Relaxed structures: P42/mnm CrO2(110) on P63/mmc Pr(0001)

4 cells of CrO2(110) on 6 of Pr(0001), with [1-10] along [1-100]; the film is strained by +3.6% and −4.1% in the plane and +0.3% along its normal. The learned potential PET-MAD placed the film on the substrate, for up to three pairs of terminations. DFT then relaxed up to 6 Å on each side of the interface, with the rest of the substrate held and the rest of the film rigid, and the same atoms of each slab alone.

The strained slab of P42/mnm CrO2(110) alone (32 Cr and 64 O atoms), relaxed in r2SCAN+rVV10:
96
Lattice="0 6.4556 0 -11.1815 0 0 0 0 25.6" pbc="T T F"
O -9.519 5.333 6.857
O -6.724 5.332 6.857
O -3.928 5.332 6.857
O -1.133 5.333 6.857
O -10.923 0.875 7.947
O -8.128 0.875 7.947
O -5.332 0.875 7.947
O -2.537 0.875 7.947
O -10.923 3.335 7.947
O -8.127 3.335 7.947
O -5.332 3.335 7.947
O -2.537 3.335 7.947
Cr -10.912 5.333 7.95
Cr -8.117 5.333 7.95
Cr -5.322 5.333 7.95
Cr -2.526 5.333 7.95
Cr -9.524 2.105 8.219
Cr -6.729 2.105 8.22
Cr -3.934 2.105 8.219
Cr -1.138 2.105 8.219
O -9.519 5.333 9.29
O -6.724 5.333 9.29
O -3.928 5.333 9.29
O -1.133 5.333 9.29
O -9.522 2.105 9.971
O -6.727 2.105 9.971
O -3.932 2.105 9.971
O -1.136 2.105 9.971
O -10.923 0.155 11.208
O -8.127 0.155 11.208
O -5.332 0.155 11.208
O -2.536 0.155 11.208
O -10.923 4.055 11.209
O -8.127 4.055 11.209
O -5.332 4.055 11.209
O -2.536 4.055 11.209
Cr -9.523 5.334 11.168
Cr -6.728 5.334 11.168
Cr -3.932 5.334 11.168
Cr -1.137 5.334 11.168
Cr -10.92 2.107 11.261
Cr -8.124 2.106 11.261
Cr -5.329 2.107 11.261
Cr -2.534 2.107 11.261
O -9.522 2.105 12.471
O -6.727 2.105 12.471
O -3.931 2.105 12.471
O -1.136 2.105 12.471
O -9.522 5.333 13.129
O -6.727 5.333 13.129
O -3.931 5.333 13.129
O -1.136 5.333 13.129
O -10.92 0.831 14.362
O -8.124 0.831 14.362
O -5.329 0.831 14.362
O -2.534 0.831 14.362
Cr -9.522 2.105 14.362
Cr -6.727 2.105 14.362
Cr -3.931 2.105 14.362
Cr -1.136 2.105 14.362
O -10.92 3.379 14.362
O -8.124 3.379 14.362
O -5.329 3.379 14.362
O -2.534 3.379 14.362
Cr -10.92 5.333 14.362
Cr -8.124 5.333 14.362
Cr -5.329 5.333 14.362
Cr -2.534 5.333 14.362
O -9.522 5.333 15.595
O -6.727 5.333 15.595
O -3.931 5.333 15.595
O -1.136 5.333 15.595
O -9.522 2.105 16.253
O -6.727 2.105 16.253
O -3.931 2.105 16.253
O -1.136 2.105 16.253
O -10.92 0.152 17.486
O -8.124 0.152 17.486
O -5.329 0.152 17.486
O -2.534 0.152 17.486
Cr -10.92 2.105 17.486
Cr -8.124 2.105 17.486
Cr -5.329 2.105 17.486
Cr -2.534 2.105 17.486
O -10.92 4.059 17.486
O -8.124 4.059 17.486
O -5.329 4.059 17.486
O -2.534 4.059 17.486
Cr -9.522 5.333 17.486
Cr -6.727 5.333 17.486
Cr -3.931 5.333 17.486
Cr -1.136 5.333 17.486
O -9.522 2.105 18.719
O -6.727 2.105 18.719
O -3.931 2.105 18.719
O -1.136 2.105 18.719
